Relaxed point defects in AgZn3GaS5 (P1)

Each is one defect in a periodic cell, named by the atoms that it adds and removes. Nearby atoms may have rearranged, and its site needn't be the most stable one. Unless it was free, the lattice is the bulk crystal's, which may come from another functional.

Ga in place of one S atom (Ag8Ga9S39Zn24, charge -3), relaxed in r2SCAN:
80
Lattice="6.336 -3.3392 9.6368 -6.3418 -3.3384 9.6402 -0.0109 -13.3335 0.0065" pbc="T T T"
Zn 0.061 -9.962 1.928
S 0.898 -7.801 1.928
Zn -0.003 -3.246 1.882
S 0.9 -1.123 2.016
S -2.353 -13.532 3.84
S 0.574 -11.223 3.8
S -2.407 -6.824 3.763
S 0.575 -4.394 3.789
Zn 0.001 -13.414 3.881
Zn 0.009 -6.789 3.926
Ga 0.086 -9.84 5.732
S 0.813 -14.56 5.794
Zn -3.12 -14.515 5.807
Zn 3.185 -14.494 5.802
Zn -3.022 -7.865 5.785
Zn 3.172 -7.845 5.75
Ga 0.889 -7.667 5.846
Ga 0.042 -3.428 5.761
S -2.333 -10.052 5.922
S -2.262 -3.332 5.958
S 0.836 -11.296 7.496
S 0.844 -4.418 7.61
S -2.351 -13.364 7.678
Zn 0.003 -13.394 7.738
S 3.982 -13.343 7.663
Zn 3.129 -11.127 7.691
Zn -0.031 -6.786 7.741
S -2.441 -6.66 7.726
S 4.087 -6.651 7.685
Zn 3.161 -4.528 7.749
Zn -3.132 -11.134 7.751
Zn -3.149 -4.483 7.78
Ag 0.025 -9.965 9.473
Zn 3.082 -7.696 9.525
Ag 6.254 -16.643 9.626
Zn -3.231 -14.378 9.602
Zn 3.115 -14.383 9.598
S -5.522 -14.297 9.616
S 3.755 -9.972 9.645
Ag 6.254 -10.003 9.551
Zn -3.232 -7.737 9.619
Ag -0.071 -16.673 9.685
S 3.755 -16.653 9.708
S -2.571 -16.639 9.728
S 0.822 -14.315 9.67
S -2.513 -9.977 9.687
S -5.523 -7.643 9.661
S 0.808 -7.58 9.779
S -2.347 -13.259 11.438
S 4.028 -13.232 11.39
S 3.996 -6.586 11.406
Zn -0.02 -13.284 11.534
Ga 3.138 -11.134 11.527
S -2.338 -6.594 11.476
S 0.861 -11.15 11.63
Ga -3.173 -11.125 11.563
Zn 0.003 -6.634 11.649
Ga -3.165 -4.492 11.583
Ga 3.163 -4.495 11.572
S 0.882 -4.476 11.742
Ag 3.17 -14.435 13.447
S -2.231 -10.173 13.404
S -2.351 -16.834 13.487
S 0.638 -14.481 13.465
Ag -3.282 -14.403 13.539
Zn 0.061 -10.102 13.513
Ag -3.27 -7.866 13.517
Ag 3.159 -7.763 13.487
Zn -0.011 -16.712 13.566
S 0.631 -7.809 13.567
Ga 0.048 -13.405 15.398
Ga -0.027 -6.723 15.44
S 0.814 -17.884 15.464
S 0.864 -11.218 15.453
S -2.191 -13.337 15.562
S -2.301 -6.661 15.576
S 0.87 -14.551 17.167
S 0.85 -7.817 17.207
Zn -0.029 -16.679 17.367
Zn 0.04 -10.013 17.382

Ga in place of one S atom (Ag8Ga9S39Zn24, charge +2, atomic moments summing to 0.6 μB), relaxed in r2SCAN:
80
Lattice="6.336 -3.3392 9.6368 -6.3418 -3.3384 9.6402 -0.0109 -13.3335 0.0065" pbc="T T T"
Ag -0.016 -6.767 0.08
Zn -0.18 -9.529 1.267
Zn -0.005 -3.374 1.845
S 0.901 -1.217 1.935
S 0.926 -7.832 2.211
Zn -0.01 -13.814 3.85
S -2.28 -13.484 3.818
S -2.375 -6.83 3.843
S 0.609 -4.451 3.856
Zn -0.07 -6.667 3.959
Ga 0.988 -11.344 4.142
Zn 3.213 -14.551 5.816
Zn -3.118 -14.496 5.773
Zn -3.165 -7.792 5.804
Zn 3.208 -7.76 5.809
Ga -0.022 -3.428 5.792
S 0.824 -14.576 5.858
S -2.289 -9.952 5.946
Ga -0.033 -9.806 5.941
S 0.824 -7.709 5.889
S -2.289 -3.321 5.929
S 0.853 -11.184 7.515
S -2.384 -13.32 7.643
S 3.979 -13.34 7.648
S 0.851 -4.466 7.587
Zn -0.069 -13.335 7.737
S -2.371 -6.662 7.677
S 3.991 -6.662 7.686
Zn 3.198 -11.151 7.798
Zn -3.19 -11.137 7.755
Zn -0.047 -6.588 7.823
Zn -3.159 -4.473 7.752
Zn 3.195 -4.475 7.765
Zn -3.227 -14.387 9.551
Zn 3.094 -14.387 9.57
S -5.528 -14.316 9.556
S 0.808 -14.262 9.623
Ag -0.036 -10.006 9.61
S -5.522 -7.712 9.61
Zn -3.227 -7.722 9.592
Zn 3.116 -7.71 9.595
S 0.824 -7.64 9.641
Ag 6.257 -3.346 9.572
S -2.567 -16.631 9.692
Ag -0.058 -16.629 9.664
S 3.763 -16.629 9.703
S -2.555 -9.987 9.685
S 3.799 -9.977 9.715
S -2.361 -13.245 11.398
S 3.992 -13.244 11.429
S -2.316 -6.609 11.424
S 4.007 -6.585 11.433
Zn 0.012 -13.282 11.525
Zn 0.022 -6.644 11.538
Ga -3.153 -4.519 11.516
Ga 3.171 -4.481 11.549
Ga -3.14 -11.111 11.573
Ga 3.128 -11.122 11.579
S 0.859 -11.137 11.696
S 0.891 -4.484 11.688
S -2.358 -16.916 13.469
Zn 0.015 -16.754 13.533
Ag -2.784 -14.489 13.467
S 0.59 -14.471 13.496
Ag 3.132 -14.445 13.52
S -2.334 -10.171 13.477
Zn 0 -10.059 13.545
Ag -3.222 -7.776 13.48
S 0.611 -7.817 13.486
Ag 3.115 -7.764 13.484
S 0.835 -17.909 15.416
Ga -0.007 -13.371 15.417
Ga -0.001 -6.754 15.394
S 0.796 -11.206 15.458
S -2.326 -13.298 15.592
S -2.277 -6.692 15.569
S 0.808 -14.526 17.188
S 0.847 -7.862 17.175
Zn -0.019 -16.716 17.254
Zn -0.02 -10.02 17.383

Ga in place of one S atom (Ag8Ga9S39Zn24, charge -2, atomic moments summing to 0.6 μB), relaxed in r2SCAN:
80
Lattice="6.336 -3.3392 9.6368 -6.3418 -3.3384 9.6402 -0.0109 -13.3335 0.0065" pbc="T T T"
Zn -0.011 -3.261 1.842
Zn 0.049 -9.942 1.95
S 0.901 -1.144 2.003
S 0.883 -7.78 2.14
S -2.355 -13.544 3.835
S 0.57 -11.244 3.811
S -2.443 -6.828 3.798
S 0.59 -4.377 3.798
Zn -0.011 -13.441 3.863
Zn -0.112 -6.626 4.057
Ga 0.04 -9.951 5.727
Zn -3.13 -14.507 5.809
S 0.821 -14.531 5.797
Zn 3.203 -14.493 5.791
Zn -3.069 -7.892 5.796
Ga 0.942 -7.795 5.804
Zn 3.242 -7.826 5.809
Ga 0.04 -3.372 5.754
S -2.343 -10.073 5.934
S -2.254 -3.324 5.94
S 0.835 -11.274 7.52
Zn -0.067 -6.583 7.593
S 0.856 -4.392 7.593
S -2.352 -13.371 7.686
Zn -0.002 -13.379 7.748
S 3.982 -13.354 7.666
Zn 3.145 -11.141 7.709
S -2.426 -6.662 7.696
S 4.103 -6.631 7.693
Zn 3.195 -4.502 7.747
Zn -3.148 -11.157 7.772
Zn -3.153 -4.475 7.754
Ag -0.005 -9.955 9.512
Zn 3.09 -7.703 9.514
Ag 6.282 -16.635 9.607
Zn -3.231 -14.382 9.612
Zn 3.116 -14.387 9.602
S -5.521 -14.271 9.647
S -5.508 -7.666 9.642
Zn -3.215 -7.744 9.612
S 0.8 -7.555 9.58
S -2.574 -16.65 9.711
Ag -0.074 -16.66 9.696
S 3.772 -16.651 9.706
S 0.823 -14.308 9.672
Ag 6.294 -10.055 9.68
S -2.544 -9.998 9.716
S 3.772 -9.972 9.658
S 4.026 -13.236 11.408
S 3.989 -6.602 11.396
S -2.352 -13.257 11.453
Zn -0.019 -13.285 11.545
Ga 3.143 -11.14 11.526
Zn 0.02 -6.664 11.52
S -2.325 -6.602 11.452
Ga -3.181 -11.128 11.618
S 0.865 -11.145 11.633
Ga -3.161 -4.499 11.572
Ga 3.168 -4.5 11.561
S 0.889 -4.506 11.715
Ag 3.155 -14.455 13.449
S -2.343 -16.843 13.472
Zn -0.005 -16.73 13.538
S 0.63 -14.49 13.478
Ag -3.275 -14.422 13.542
S -2.228 -10.172 13.453
Zn 0.07 -10.095 13.515
Ag -3.242 -7.852 13.499
S 0.624 -7.805 13.498
Ag 3.141 -7.747 13.488
Ga 0.037 -13.428 15.417
S 0.854 -11.236 15.449
Ga -0.009 -6.718 15.39
S 0.81 -17.874 15.458
S -2.201 -13.348 15.573
S -2.285 -6.661 15.56
S 0.854 -14.54 17.214
S 0.852 -7.822 17.169
Zn -0.027 -16.682 17.376
Zn 0.058 -10.018 17.371

Ga in place of one Ag atom (Ag7Ga9S40Zn24, charge +2), relaxed in r2SCAN:
80
Lattice="6.336 -3.3392 9.6368 -6.3418 -3.3384 9.6402 -0.0109 -13.3335 0.0065" pbc="T T T"
Zn -0.002 -3.337 1.88
S 0.853 -1.046 1.898
Zn -0.017 -9.959 1.963
S 0.907 -7.845 2.032
S -2.31 -6.842 3.834
S 0.632 -4.451 3.835
S -2.329 -13.481 3.855
Zn -0.017 -13.341 3.911
S 0.65 -11.129 3.867
Zn 0.025 -6.741 3.88
Zn -3.095 -14.496 5.812
S 0.824 -14.541 5.757
Zn 3.2 -14.471 5.762
Ga 0.008 -10.042 5.786
S 0.833 -7.867 5.813
Zn -3.104 -7.824 5.786
Zn 3.216 -7.834 5.772
Ga 0.015 -3.389 5.758
S -2.271 -9.985 5.933
S -2.272 -3.33 5.935
S 0.857 -11.183 7.546
S 0.904 -4.509 7.527
S 3.991 -13.326 7.634
S -2.352 -13.338 7.682
Zn 0.001 -13.344 7.707
S -2.348 -6.666 7.672
Zn 0 -6.676 7.728
S 3.993 -6.691 7.67
Zn 3.232 -4.514 7.698
Zn -3.129 -11.129 7.764
Zn 3.191 -11.122 7.76
Zn -3.062 -4.478 7.786
Ga -6.311 -16.632 9.635
S -5.571 -14.453 9.631
Zn -3.154 -14.406 9.591
S 0.868 -14.288 9.616
Zn 3.153 -14.309 9.567
Ag -0.013 -10.003 9.63
Ag 6.305 -9.989 9.629
Zn -3.175 -7.736 9.598
Zn 3.099 -7.744 9.587
S -5.475 -7.625 9.647
Ag 0.082 -3.333 9.597
S 4.019 -16.652 9.712
S -2.477 -16.635 9.691
S -2.528 -9.985 9.704
S 3.799 -9.983 9.703
S 0.815 -7.611 9.651
S -2.326 -13.265 11.417
S 4.012 -13.259 11.434
S -2.309 -6.579 11.438
S 4.02 -6.621 11.429
Zn 0.025 -13.28 11.521
Ga -3.084 -4.465 11.524
Ga -3.148 -11.148 11.567
Ga 3.177 -11.135 11.576
Zn 0.05 -6.62 11.57
Ga 3.234 -4.527 11.633
S 0.899 -11.138 11.715
S 0.961 -4.463 11.682
S -2.34 -16.836 13.445
Zn 0.017 -16.705 13.513
S 0.602 -14.453 13.502
Ag -3.175 -14.427 13.499
Ag 3.105 -14.424 13.5
S -2.327 -10.178 13.47
Ag -3.197 -7.793 13.486
Ag 3.138 -7.806 13.497
Zn 0.006 -10.082 13.56
S 0.627 -7.806 13.577
S 0.847 -17.862 15.435
Ga 0.005 -13.397 15.438
Ga -0.025 -6.656 15.415
S 0.84 -11.203 15.485
S -2.269 -13.321 15.581
S -2.285 -6.636 15.562
S 0.861 -14.548 17.214
Zn -0.035 -16.684 17.292
S 0.798 -7.756 17.344
Zn -0.034 -10.094 17.393

Ga in place of one Ag atom (Ag7Ga9S40Zn24, charge +1, atomic moments summing to 0.7 μB), relaxed in r2SCAN:
80
Lattice="6.336 -3.3392 9.6368 -6.3418 -3.3384 9.6402 -0.0109 -13.3335 0.0065" pbc="T T T"
Zn -0.001 -9.946 1.941
Zn 0.019 -3.319 1.898
S 0.902 -7.819 2.051
S 0.918 -1.134 2.072
S -2.326 -13.498 3.847
S -2.309 -6.837 3.835
Zn 0.001 -13.376 3.939
S 0.629 -11.135 3.865
Zn 0.027 -6.732 3.897
S 0.633 -4.463 3.853
Zn -3.112 -14.492 5.802
S 0.833 -14.535 5.817
Zn 3.218 -14.483 5.782
Ga 0.012 -10.043 5.778
S 0.846 -7.871 5.81
Zn -3.102 -7.824 5.787
Zn 3.231 -7.825 5.783
Ga 0.029 -3.382 5.768
S -2.266 -9.988 5.938
S -2.251 -3.314 5.921
S 0.857 -11.177 7.544
S 0.88 -4.515 7.539
S -2.348 -13.34 7.673
Zn -0.006 -13.337 7.733
S 4.001 -13.338 7.657
S -2.34 -6.674 7.669
Zn 0 -6.682 7.712
S 4.004 -6.67 7.665
Zn -3.079 -4.478 7.746
Zn 3.214 -4.484 7.736
Zn -3.136 -11.139 7.762
Zn 3.196 -11.139 7.758
Ga -6.292 -16.66 9.636
Zn -3.169 -14.392 9.598
S -5.521 -14.337 9.646
S 0.837 -14.286 9.636
Zn 3.123 -14.333 9.588
Ag -0.017 -9.997 9.628
Ag 6.317 -9.985 9.622
Zn -3.199 -7.728 9.593
Zn 3.131 -7.727 9.585
S -5.492 -7.606 9.633
S 0.842 -7.616 9.62
Ag 0.012 -3.331 9.612
S -2.544 -16.652 9.702
S 3.84 -16.626 9.711
S -2.535 -9.983 9.701
S 3.805 -9.981 9.695
S -2.324 -13.256 11.435
S 4.014 -13.25 11.438
S -2.309 -6.594 11.435
S 4.028 -6.589 11.426
Zn 0.02 -13.28 11.534
Zn 0.032 -6.631 11.52
Ga -3.154 -11.145 11.572
Ga 3.185 -11.134 11.572
Ga -3.105 -4.487 11.575
Ga 3.197 -4.494 11.595
S 0.905 -11.141 11.704
S 0.921 -4.481 11.69
S -2.317 -16.835 13.474
Zn 0.024 -16.717 13.528
S 0.618 -14.462 13.496
Ag -3.196 -14.438 13.5
Ag 3.128 -14.437 13.498
S -2.317 -10.177 13.471
Zn 0.019 -10.072 13.544
Ag -3.195 -7.787 13.493
S 0.628 -7.805 13.489
Ag 3.144 -7.788 13.488
Ga 0.007 -13.389 15.414
Ga 0.008 -6.7 15.368
S 0.832 -17.87 15.45
S 0.846 -11.214 15.456
S -2.269 -13.323 15.581
S -2.26 -6.646 15.571
S 0.856 -14.523 17.19
S 0.876 -7.85 17.158
Zn -0.013 -16.673 17.339
Zn -0.009 -10.059 17.354

Ga in place of one Zn atom (Ag8Ga9S40Zn23, charge +1), loosely relaxed in r2SCAN:
80
Lattice="6.336 -3.3392 9.6368 -6.3418 -3.3384 9.6402 -0.0109 -13.3335 0.0065" pbc="T T T"
Zn 0.015 -9.945 1.889
Zn 0.054 -3.299 1.896
S 0.894 -7.8 2.06
S 0.897 -1.151 2.057
S -2.332 -13.531 3.827
S 0.603 -11.135 3.847
S -2.325 -6.828 3.848
Zn 0.014 -13.398 3.902
Zn 0.016 -6.727 3.895
S 0.606 -4.466 3.855
Zn -3.134 -14.492 5.802
S 0.823 -14.539 5.82
Zn 3.212 -14.498 5.795
Ga -0.011 -10.056 5.755
S 0.826 -7.878 5.812
Zn 3.198 -7.862 5.75
Zn -3.121 -7.829 5.803
Ga 0 -3.373 5.764
S -2.287 -9.991 5.923
S -2.278 -3.321 5.929
S 0.838 -11.168 7.54
S 0.854 -4.507 7.54
S -2.355 -13.336 7.666
Zn -0.019 -13.345 7.727
S 3.983 -13.333 7.669
Zn 3.166 -11.153 7.718
S -2.331 -6.675 7.672
Zn 0.002 -6.664 7.689
S 3.968 -6.708 7.695
Zn -3.146 -11.142 7.758
Zn -3.141 -4.478 7.758
Zn 3.183 -4.453 7.768
Ag -0.053 -16.649 9.619
Zn -3.222 -14.384 9.592
Zn 3.111 -14.379 9.591
S -5.518 -14.284 9.633
S 0.822 -14.281 9.636
Ag -0.042 -10.012 9.622
Zn -3.212 -7.726 9.59
Ga 3.126 -7.713 9.601
S -5.511 -7.63 9.634
S 0.871 -7.616 9.637
S -2.562 -16.648 9.701
S 3.797 -16.645 9.702
S -2.546 -9.977 9.702
S 3.78 -9.929 9.693
S -2.332 -13.256 11.436
S 4.008 -13.223 11.414
S -2.316 -6.594 11.422
S 3.994 -6.607 11.405
Zn 0.001 -13.295 11.538
Ga -3.164 -11.151 11.573
Ga 3.152 -11.139 11.613
Zn 0.007 -6.615 11.575
Ga -3.157 -4.483 11.566
Ga 3.149 -4.448 11.557
S 0.882 -11.135 11.701
S 0.881 -4.477 11.686
S -2.339 -16.853 13.477
Zn -0.004 -16.731 13.548
Ag -3.222 -14.457 13.484
S 0.614 -14.473 13.494
Ag 3.135 -14.458 13.466
S -2.337 -10.168 13.478
Zn 0 -10.07 13.549
Ag -3.22 -7.769 13.48
S 0.614 -7.812 13.496
Ag 3.121 -7.786 13.506
Ga 0.007 -13.391 15.406
Ga 0.004 -6.719 15.407
S 0.815 -17.88 15.455
S 0.822 -11.209 15.458
S -2.277 -13.331 15.568
S -2.279 -6.675 15.577
S 0.845 -14.515 17.181
S 0.847 -7.855 17.176
Zn -0.017 -16.68 17.365
Zn 0.021 -10.019 17.366
Ag -0.023 -20.002 19.266
Ag -0.022 -13.34 19.257

Ga in place of one Zn atom (Ag8Ga9S40Zn23, charge -1), relaxed in r2SCAN:
80
Lattice="6.336 -3.3392 9.6368 -6.3418 -3.3384 9.6402 -0.0109 -13.3335 0.0065" pbc="T T T"
Ag -0.029 -6.677 0.168
Zn 0.03 -3.09 1.764
Zn -0.014 -9.802 1.951
S 0.909 -0.954 1.957
S 0.827 -7.692 2.32
S 0.785 -4.107 3.68
S -2.329 -13.52 3.821
Zn 0.017 -13.39 3.896
S 0.579 -11.134 3.864
Ga -0.198 -6.348 4.531
Zn -3.129 -7.855 5.721
Ga 0.068 -3.335 5.661
Zn -3.11 -14.521 5.776
S 0.84 -14.486 5.832
Zn 3.221 -14.491 5.774
Ga 0.04 -10.153 5.84
Zn 3.318 -7.903 5.818
S -2.227 -3.336 5.888
S -2.255 -10.014 5.964
S 1.052 -8.17 6.111
S 0.879 -4.531 7.441
S 0.823 -11.313 7.617
S -2.331 -6.723 7.625
S -2.383 -13.362 7.668
S 3.989 -13.363 7.661
Zn 3.165 -11.17 7.744
Zn 0.024 -6.727 7.665
S 4.033 -6.679 7.666
Zn -3.088 -4.515 7.706
Zn 3.201 -4.504 7.733
Zn -0.048 -13.436 7.783
Zn -3.159 -11.15 7.784
Ag -0.011 -3.432 9.542
Zn -3.26 -14.392 9.596
Zn 3.105 -14.412 9.585
Ag -0.093 -9.937 9.554
Zn -3.226 -7.724 9.566
Zn 3.12 -7.734 9.57
S -5.518 -7.608 9.603
S 3.78 -16.664 9.679
S -2.54 -16.641 9.65
S 0.801 -14.373 9.68
S -5.541 -14.193 9.686
S -2.608 -9.991 9.737
S 3.766 -10.001 9.664
S 0.829 -7.594 9.651
S -2.402 -13.253 11.439
S 3.976 -13.265 11.403
S -2.313 -6.561 11.377
S 4.031 -6.58 11.399
Zn -0.072 -13.337 11.541
Ga 3.02 -11.197 11.483
Zn 0.019 -6.611 11.538
Ga -3.16 -4.461 11.524
S 0.744 -11.182 11.617
Ga -3.278 -11.139 11.628
Ga 3.178 -4.492 11.553
S 0.9 -4.469 11.695
S 3.789 -10.241 13.347
S -2.326 -16.857 13.448
Zn 0.011 -16.733 13.544
Ag -3.258 -14.477 13.487
S 0.631 -14.485 13.497
Ag 3.159 -14.442 13.495
S -2.33 -10.193 13.501
Zn 0.004 -10.096 13.512
Ag -3.101 -7.784 13.465
S 0.613 -7.813 13.48
Ag 3.163 -7.803 13.453
Ga 0.023 -13.426 15.422
S 0.815 -11.239 15.432
Ga 0.022 -6.72 15.389
S 0.835 -17.875 15.457
S -2.24 -13.411 15.557
S -2.25 -6.654 15.578
S 0.891 -7.846 17.149
S 0.832 -14.496 17.24
Zn 0.018 -10.014 17.328
Zn -0.015 -16.671 17.373
Ag -0.056 -19.892 19.135

One Ag vacancy (Ag17Ga18S90Zn54, charge -1), relaxed in r2SCAN:
179
Lattice="6.3469 9.9944 9.6303 6.3306 -10.0059 9.6401 12.6807 3.338 -9.6419" pbc="T T T"
S 13.583 2.201 -7.581
S 10.369 3.18 -5.806
Zn 12.724 3.351 -5.764
S 13.448 5.54 -5.788
Ga 12.694 -0.031 -3.883
Zn 9.573 2.181 -3.853
Zn 15.927 2.225 -3.92
Ga 12.725 6.59 -3.936
Zn 15.947 8.762 -3.881
S 7.18 2.131 -3.823
S 13.523 2.135 -3.85
S 10.409 0.016 -3.702
S 13.545 -1.17 -2.112
S 13.538 5.502 -2.108
S 16.671 -3.33 -1.972
S 10.342 3.328 -1.973
S 16.667 3.339 -1.989
Zn 15.891 5.557 -1.957
S 16.678 9.978 -1.999
Zn 9.54 -1.145 -1.873
Zn 15.893 -1.131 -1.898
Zn 6.322 3.324 -1.914
Zn 12.696 3.331 -1.948
Zn 9.562 5.523 -1.905
Zn 15.814 2.293 -0.073
Zn 15.829 8.948 -0.061
Zn 15.823 -4.385 -0.037
S 13.519 -4.275 -0.012
Ag 6.301 0.022 -0.018
Ag 12.654 0.012 -0.032
Ag 18.998 -0.004 -0.029
Zn 9.445 2.292 -0.048
S 7.156 2.401 -0.002
S 13.515 2.391 -0.024
Ag 12.66 6.689 -0.038
S 16.478 6.686 0.032
Ag 18.994 6.678 -0.041
S 13.527 9.067 -0.022
S 3.789 0.032 0.065
S 10.132 0.028 0.064
S 16.478 0.025 0.052
S 10.138 6.685 0.054
S 16.72 -3.255 1.79
S 10.35 -3.248 1.791
S 10.36 3.417 1.781
S 16.695 3.419 1.778
S 16.703 10.086 1.781
Zn 6.343 -3.275 1.888
Zn 12.688 -3.279 1.883
Zn 19.077 -3.324 1.946
Ga 15.872 -1.151 1.924
Ga 9.506 -1.137 1.935
S 3.977 3.353 1.906
Zn 6.285 3.373 1.905
Zn 12.695 3.388 1.872
Zn 19.031 3.387 1.876
Ga 9.505 5.519 1.925
Ga 15.861 5.53 1.908
Zn 19.041 10.063 1.877
Ga 15.879 12.2 1.932
Ga 3.196 -1.099 1.975
S 19.921 -1.143 2.04
S 13.578 5.536 2.05
S 19.916 5.535 2.049
S 7.226 -1.13 2.066
S 13.584 -1.137 2.052
S 7.226 5.519 2.052
S 6.95 -4.466 3.848
S 13.287 -4.464 3.848
Ag 15.808 -4.434 3.84
S 10.356 -0.175 3.835
S 16.698 -0.174 3.827
S 3.963 -0.038 3.819
S 6.981 2.197 3.845
Ag 9.479 2.229 3.845
S 13.295 2.2 3.844
Ag 15.817 2.223 3.843
S 19.63 2.199 3.839
S 10.346 6.491 3.828
S 16.691 6.493 3.821
S 13.299 8.866 3.844
Ag 15.823 8.898 3.843
S 19.639 8.867 3.837
Zn 12.685 -6.726 3.91
Ag 9.464 -4.434 3.86
Zn 12.693 -0.068 3.895
Zn 19.05 -0.08 3.881
Zn 6.271 -0.038 3.884
Zn 6.34 6.588 3.897
Zn 12.684 6.601 3.893
Zn 19.029 6.608 3.892
Ga 6.285 3.262 5.743
Zn 9.557 -7.827 5.81
Ga 6.343 -3.372 5.758
Ga 12.682 -3.385 5.765
S 7.165 -1.2 5.793
Zn 9.549 -1.165 5.788
S 13.518 -1.211 5.811
Zn 15.912 -1.17 5.787
S 19.867 -1.219 5.796
S 4.03 3.264 5.803
Ga 12.687 3.28 5.763
Ga 19.034 3.279 5.755
S 7.167 5.438 5.805
Zn 9.551 5.499 5.787
S 13.518 5.458 5.808
Zn 15.907 5.503 5.785
S 19.861 5.457 5.8
Zn 22.249 5.505 5.784
Ga 12.696 9.951 5.761
S 4.067 -3.296 5.923
S 10.403 -3.324 5.943
S 16.763 -3.326 5.914
S 10.409 3.341 5.941
S 16.752 3.342 5.931
S 10.416 10.012 5.934
S 7.192 -4.513 7.523
S 13.541 -4.518 7.528
S 7.178 2.149 7.521
S 13.538 2.143 7.532
S 19.888 2.154 7.526
S 7.197 8.814 7.53
S 13.541 8.816 7.534
Zn 6.329 -6.68 7.729
S 10.322 -6.674 7.688
Zn 6.316 -0.019 7.712
S 10.32 -0.014 7.673
Zn 12.655 -0.024 7.717
S 16.681 -0.013 7.67
Zn 19.032 -0.023 7.685
Zn 22.236 2.17 7.744
Zn 6.331 6.64 7.704
Zn 12.66 6.648 7.716
S 10.325 6.663 7.665
S 16.683 6.656 7.667
Zn 19.029 6.656 7.706
Zn 9.533 -4.484 7.776
Zn 9.511 2.176 7.759
Zn 15.884 2.176 7.758
Zn 9.539 8.861 7.774
Ag 6.325 -9.98 9.628
S 7.171 -7.605 9.631
Ag 12.639 -3.341 9.606
Zn 9.454 -1.076 9.604
Zn 15.8 -1.064 9.598
S 7.161 -0.953 9.623
S 13.504 -0.956 9.626
Ag 12.647 3.33 9.609
Ag 19.007 3.338 9.605
Zn 9.463 5.621 9.602
Zn 15.803 5.606 9.595
S 7.169 5.718 9.622
S 13.509 5.712 9.623
Zn 9.479 -7.692 9.664
S 10.127 -3.332 9.716
S 16.484 3.347 9.699
S 22.825 3.344 9.687
S 10.13 3.353 9.694
S 10.355 0.08 11.424
S 16.697 0.078 11.428
S 10.36 6.768 11.422
Zn 12.691 0.045 11.525
Zn 19.036 0.051 11.516
Ga 9.533 -4.548 11.585
Ga 9.519 2.189 11.567
Ga 15.862 2.188 11.575
S 13.577 2.194 11.696
S 19.922 2.198 11.697
S 10.342 -3.502 13.466
Ag 9.467 -1.112 13.485
S 13.291 -1.146 13.484
Ag 15.811 -1.109 13.491
S 10.351 3.165 13.468
S 16.692 3.159 13.477
Zn 12.689 3.269 13.541
Ag 9.478 5.574 13.475
Ga 12.693 -0.058 15.397
S 13.517 2.118 15.446
S 10.412 0.009 15.564
